Relaxed structures from a DFT study of Ir(hfac)(CO)2 adsorbed on Ir(211)

They can include metastable forms and reference structures, such as a clean host or a free molecule. Learned potentials proposed many of the starting structures, and made any amorphous part.

A slab (C7F6HIr121O4), relaxed in rev-vdW-DF2 with the first 60 atoms held:
139
Lattice="13.643 0 0 -2.7286 13.3674 0 0 0 25" pbc="T T F"
Ir 6.822 0 6
Ir -0.273 1.337 6
Ir 6.276 2.674 6
Ir -0.819 4.01 6
Ir 5.73 5.347 6
Ir -1.364 6.684 6
Ir 5.184 8.02 6
Ir -1.91 9.357 6
Ir 4.639 10.694 6
Ir -2.456 12.031 6
Ir 2.183 0.446 6.788
Ir 8.732 1.782 6.788
Ir 1.637 3.119 6.788
Ir 8.186 4.456 6.788
Ir 1.091 5.792 6.788
Ir 7.64 7.129 6.788
Ir 0.546 8.466 6.788
Ir 7.094 9.803 6.788
Ir 0 11.139 6.788
Ir 6.549 12.476 6.788
Ir 11.187 0.891 7.575
Ir 4.093 2.228 7.575
Ir 10.642 3.565 7.575
Ir 3.547 4.901 7.575
Ir 10.096 6.238 7.575
Ir 3.002 7.575 7.575
Ir 9.55 8.912 7.575
Ir 2.456 10.248 7.575
Ir 9.004 11.585 7.575
Ir 1.91 12.922 7.575
Ir 0 0 8.363
Ir 6.549 1.337 8.363
Ir -0.546 2.674 8.363
Ir 6.003 4.01 8.363
Ir -1.091 5.347 8.363
Ir 5.457 6.684 8.363
Ir -1.637 8.02 8.363
Ir 4.912 9.357 8.363
Ir -2.183 10.694 8.363
Ir 4.366 12.031 8.363
Ir 9.004 0.446 9.151
Ir 1.91 1.782 9.151
Ir 8.459 3.119 9.151
Ir 1.364 4.456 9.151
Ir 7.913 5.792 9.151
Ir 0.819 7.129 9.151
Ir 7.367 8.466 9.151
Ir 0.273 9.803 9.151
Ir 6.822 11.139 9.151
Ir -0.273 12.476 9.151
Ir 4.366 0.891 9.938
Ir 10.914 2.228 9.938
Ir 3.82 3.565 9.938
Ir 10.369 4.901 9.938
Ir 3.274 6.238 9.938
Ir 9.823 7.575 9.938
Ir 2.729 8.912 9.938
Ir 9.277 10.248 9.938
Ir 2.183 11.585 9.938
Ir 8.732 12.922 9.938
Ir 6.786 0.001 10.726
Ir 13.358 1.332 10.714
Ir 6.246 2.668 10.723
Ir 12.802 4.003 10.716
Ir 5.699 5.34 10.716
Ir 12.255 6.679 10.718
Ir 5.155 8.011 10.719
Ir 11.71 9.353 10.719
Ir 4.616 10.672 10.687
Ir 11.162 12.029 10.719
Ir 2.163 0.439 11.456
Ir 8.693 1.773 11.468
Ir 1.61 3.108 11.462
Ir 8.148 4.445 11.455
Ir 1.06 5.789 11.456
Ir 7.602 7.12 11.453
Ir 0.519 8.464 11.452
Ir 7.063 9.798 11.456
Ir -0.026 11.139 11.465
Ir 6.499 12.475 11.467
Ir 11.178 0.89 12.259
Ir 4.105 2.212 12.279
Ir 10.65 3.566 12.263
Ir 3.551 4.903 12.278
Ir 10.099 6.239 12.257
Ir 2.995 7.614 12.295
Ir 9.555 8.912 12.257
Ir 2.454 10.257 12.289
Ir 9.009 11.591 12.257
Ir 1.892 12.924 12.31
Ir 13.075 2.673 13.134
Ir 6.004 4.001 13.128
Ir 12.547 5.343 13.135
Ir 5.458 6.683 13.139
Ir 11.992 8.009 13.144
Ir 4.922 9.361 13.1
Ir 11.457 10.698 13.142
Ir 4.356 12.002 13.092
Ir 13.638 0.002 13.156
Ir 6.558 1.344 13.167
Ir 1.871 1.789 13.77
Ir 8.452 3.141 13.788
Ir 1.331 4.453 13.778
Ir 7.893 5.795 13.782
Ir 0.79 7.129 13.776
Ir 7.354 8.459 13.779
Ir 0.219 9.775 13.757
Ir 6.825 11.126 13.781
Ir -0.317 12.47 13.775
Ir 8.98 0.424 13.853
Ir 10.812 2.209 14.505
Ir 3.704 3.586 14.505
Ir 10.273 4.891 14.504
Ir 3.164 6.204 14.498
Ir 9.728 7.557 14.502
Ir 9.191 10.223 14.5
Ir 2.109 11.575 14.549
Ir 8.643 12.897 14.504
Ir 2.695 8.904 14.614
Ir 4.253 0.896 14.696
Ir 4.05 13.297 15.354
C 3.753 0.994 16.482
O 1.745 11.002 16.462
C 3.533 9.341 16.571
C 2.118 9.717 16.552
O 4.652 11.543 16.578
C 6.94 1.177 16.729
C 4.605 10.312 16.75
F 6.187 8.498 16.945
F -0.117 8.982 16.946
H 3.759 8.378 17.037
F 6.928 10.516 17.339
C 1.147 8.901 17.414
C 5.863 9.712 17.45
O 7.058 1.986 17.547
F 1.488 7.592 17.48
O 3.438 1.03 17.593
F 1.146 9.384 18.68
F 5.589 9.548 18.768

A slab (C7F6HIr121O4), relaxed in rev-vdW-DF2 with the first 60 atoms held:
139
Lattice="13.643 0 0 -2.7286 13.3674 0 0 0 25" pbc="T T F"
Ir 6.822 0 6
Ir -0.273 1.337 6
Ir 6.276 2.674 6
Ir -0.819 4.01 6
Ir 5.73 5.347 6
Ir -1.364 6.684 6
Ir 5.184 8.02 6
Ir -1.91 9.357 6
Ir 4.639 10.694 6
Ir -2.456 12.031 6
Ir 2.183 0.446 6.788
Ir 8.732 1.782 6.788
Ir 1.637 3.119 6.788
Ir 8.186 4.456 6.788
Ir 1.091 5.792 6.788
Ir 7.64 7.129 6.788
Ir 0.546 8.466 6.788
Ir 7.094 9.803 6.788
Ir 0 11.139 6.788
Ir 6.549 12.476 6.788
Ir 11.187 0.891 7.575
Ir 4.093 2.228 7.575
Ir 10.642 3.565 7.575
Ir 3.547 4.901 7.575
Ir 10.096 6.238 7.575
Ir 3.002 7.575 7.575
Ir 9.55 8.912 7.575
Ir 2.456 10.248 7.575
Ir 9.004 11.585 7.575
Ir 1.91 12.922 7.575
Ir 0 0 8.363
Ir 6.549 1.337 8.363
Ir -0.546 2.674 8.363
Ir 6.003 4.01 8.363
Ir -1.091 5.347 8.363
Ir 5.457 6.684 8.363
Ir -1.637 8.02 8.363
Ir 4.912 9.357 8.363
Ir -2.183 10.694 8.363
Ir 4.366 12.031 8.363
Ir 9.004 0.446 9.151
Ir 1.91 1.782 9.151
Ir 8.459 3.119 9.151
Ir 1.364 4.456 9.151
Ir 7.913 5.792 9.151
Ir 0.819 7.129 9.151
Ir 7.367 8.466 9.151
Ir 0.273 9.803 9.151
Ir 6.822 11.139 9.151
Ir -0.273 12.476 9.151
Ir 4.366 0.891 9.938
Ir 10.914 2.228 9.938
Ir 3.82 3.565 9.938
Ir 10.369 4.901 9.938
Ir 3.274 6.238 9.938
Ir 9.823 7.575 9.938
Ir 2.729 8.912 9.938
Ir 9.277 10.248 9.938
Ir 2.183 11.585 9.938
Ir 8.732 12.922 9.938
Ir 13.342 1.331 10.713
Ir 6.253 2.671 10.717
Ir 12.798 4.01 10.715
Ir 5.7 5.343 10.727
Ir 12.251 6.685 10.711
Ir 5.158 8.014 10.721
Ir 11.709 9.35 10.713
Ir 4.613 10.691 10.721
Ir 11.164 12.023 10.714
Ir 4.063 13.358 10.72
Ir 0.51 8.46 11.449
Ir 2.152 0.442 11.461
Ir 8.694 1.771 11.467
Ir 1.605 3.116 11.465
Ir 8.149 4.443 11.463
Ir 1.062 5.789 11.453
Ir 7.602 7.121 11.455
Ir 7.055 9.799 11.461
Ir -0.03 11.136 11.456
Ir 6.519 12.473 11.462
Ir 11.181 0.889 12.266
Ir 4.093 2.232 12.295
Ir 10.643 3.567 12.261
Ir 3.554 4.871 12.301
Ir 10.1 6.232 12.265
Ir 3.01 7.565 12.261
Ir 9.553 8.916 12.264
Ir 2.464 10.262 12.261
Ir 9.011 11.588 12.267
Ir 1.917 12.942 12.293
Ir 6.545 1.337 13.122
Ir -0.55 2.699 13.084
Ir 5.996 4.006 13.129
Ir 12.542 5.36 13.116
Ir 5.458 6.676 13.149
Ir 11.995 8.026 13.135
Ir 4.901 9.351 13.135
Ir -2.176 10.695 13.123
Ir -2.722 13.356 13.091
Ir 4.38 12.035 13.151
Ir 8.981 0.441 13.798
Ir 1.854 1.771 13.801
Ir 8.471 3.103 13.789
Ir 1.322 4.491 13.772
Ir 7.89 5.783 13.778
Ir 0.785 7.141 13.774
Ir 7.342 8.461 13.777
Ir 0.247 9.79 13.775
Ir 6.821 11.151 13.787
Ir -0.272 12.461 13.783
Ir 10.264 4.908 14.507
Ir 3.161 6.262 14.501
Ir 9.714 7.55 14.498
Ir 2.626 8.894 14.499
Ir 9.183 10.19 14.505
Ir 2.092 11.528 14.504
Ir 4.267 0.856 14.566
Ir 10.841 2.25 14.603
Ir 3.726 3.578 14.628
Ir 8.7 12.86 14.591
Ir 13.318 1.356 15.43
C 9.927 12.949 16.191
C 11.732 2.313 16.395
O 4.288 1.294 16.506
C 4.37 2.642 16.518
F 6.757 2.465 16.551
F -0.064 4.585 16.686
O 1.308 2.073 16.757
C 3.243 3.522 16.787
F 5.912 4.446 16.943
C 1.856 3.177 16.982
C 5.714 3.116 17.101
O 10.259 12.333 17.142
H 3.523 4.483 17.222
O 11.54 2.652 17.506
C 0.948 4.31 17.542
F 1.616 5.467 17.759
F 5.732 2.862 18.434
F 0.416 3.913 18.711

A slab (C7F6HIr121O4), relaxed in rev-vdW-DF2 with the first 60 atoms held:
139
Lattice="13.643 0 0 -2.7286 13.3674 0 0 0 25" pbc="T T F"
Ir 6.822 0 6
Ir -0.273 1.337 6
Ir 6.276 2.674 6
Ir -0.819 4.01 6
Ir 5.73 5.347 6
Ir -1.364 6.684 6
Ir 5.184 8.02 6
Ir -1.91 9.357 6
Ir 4.639 10.694 6
Ir -2.456 12.031 6
Ir 2.183 0.446 6.788
Ir 8.732 1.782 6.788
Ir 1.637 3.119 6.788
Ir 8.186 4.456 6.788
Ir 1.091 5.792 6.788
Ir 7.64 7.129 6.788
Ir 0.546 8.466 6.788
Ir 7.094 9.803 6.788
Ir 0 11.139 6.788
Ir 6.549 12.476 6.788
Ir 11.187 0.891 7.575
Ir 4.093 2.228 7.575
Ir 10.642 3.565 7.575
Ir 3.547 4.901 7.575
Ir 10.096 6.238 7.575
Ir 3.002 7.575 7.575
Ir 9.55 8.912 7.575
Ir 2.456 10.248 7.575
Ir 9.004 11.585 7.575
Ir 1.91 12.922 7.575
Ir 0 0 8.363
Ir 6.549 1.337 8.363
Ir -0.546 2.674 8.363
Ir 6.003 4.01 8.363
Ir -1.091 5.347 8.363
Ir 5.457 6.684 8.363
Ir -1.637 8.02 8.363
Ir 4.912 9.357 8.363
Ir -2.183 10.694 8.363
Ir 4.366 12.031 8.363
Ir 9.004 0.446 9.151
Ir 1.91 1.782 9.151
Ir 8.459 3.119 9.151
Ir 1.364 4.456 9.151
Ir 7.913 5.792 9.151
Ir 0.819 7.129 9.151
Ir 7.367 8.466 9.151
Ir 0.273 9.803 9.151
Ir 6.822 11.139 9.151
Ir -0.273 12.476 9.151
Ir 4.366 0.891 9.938
Ir 10.914 2.228 9.938
Ir 3.82 3.565 9.938
Ir 10.369 4.901 9.938
Ir 3.274 6.238 9.938
Ir 9.823 7.575 9.938
Ir 2.729 8.912 9.938
Ir 9.277 10.248 9.938
Ir 2.183 11.585 9.938
Ir 8.732 12.922 9.938
Ir 13.35 1.333 10.719
Ir 6.25 2.676 10.708
Ir 12.802 4.001 10.718
Ir 5.701 5.343 10.713
Ir 12.256 6.679 10.715
Ir 5.156 8.018 10.711
Ir 11.709 9.353 10.718
Ir 4.613 10.684 10.708
Ir 11.161 12.03 10.718
Ir 4.063 13.363 10.738
Ir 8.157 4.452 11.449
Ir 0.514 8.462 11.45
Ir 2.155 0.442 11.458
Ir 8.687 1.767 11.481
Ir 1.612 3.105 11.461
Ir 1.06 5.781 11.454
Ir 7.602 7.124 11.45
Ir 7.055 9.798 11.455
Ir -0.034 11.136 11.454
Ir 6.506 12.478 11.475
Ir 11.153 0.887 12.277
Ir 4.102 2.237 12.305
Ir 10.643 3.562 12.253
Ir 3.553 4.878 12.291
Ir 10.103 6.243 12.253
Ir 3.011 7.561 12.261
Ir 9.553 8.912 12.253
Ir 2.456 10.264 12.261
Ir 9.006 11.592 12.255
Ir 1.891 12.955 12.296
Ir 13.633 -0.001 13.147
Ir 6.028 4.014 13.087
Ir 12.547 5.345 13.13
Ir 5.46 6.69 13.131
Ir 11.991 8.013 13.137
Ir 4.911 9.358 13.127
Ir 11.456 10.693 13.141
Ir 4.365 12.015 13.121
Ir 6.528 1.36 13.152
Ir 13.09 2.676 13.151
Ir 1.856 1.774 13.765
Ir 8.455 3.162 13.782
Ir 1.343 4.453 13.773
Ir 7.899 5.801 13.776
Ir 0.785 7.126 13.772
Ir 7.35 8.464 13.781
Ir 0.237 9.775 13.769
Ir 6.828 11.12 13.781
Ir -0.311 12.453 13.78
Ir 8.991 0.475 14.015
Ir 10.879 2.272 14.507
Ir 10.284 4.908 14.502
Ir 3.159 6.259 14.496
Ir 9.73 7.562 14.499
Ir 2.619 8.879 14.492
Ir 9.195 10.22 14.502
Ir 2.076 11.515 14.508
Ir 8.689 12.873 14.507
Ir 3.81 3.604 14.56
Ir 4.202 0.782 14.693
Ir 4.042 13.207 15.453
C 8.538 0.769 15.976
O 4.827 3.677 16.333
C 4.485 11.735 16.507
C 3.485 1.647 16.601
C 3.661 3.111 16.606
H 2.458 1.337 16.809
C 4.489 0.639 16.872
O 9.013 1.209 16.958
O 5.776 0.874 17.065
O 4.816 10.817 17.121
F 1.406 3.56 17.272
F 2.822 5.231 17.348
F -0.094 12.491 17.3
C 2.699 3.894 17.507
F 1.909 11.661 17.526
C 1.179 12.796 17.651
F 2.96 3.615 18.807
F 1.174 13.117 18.965
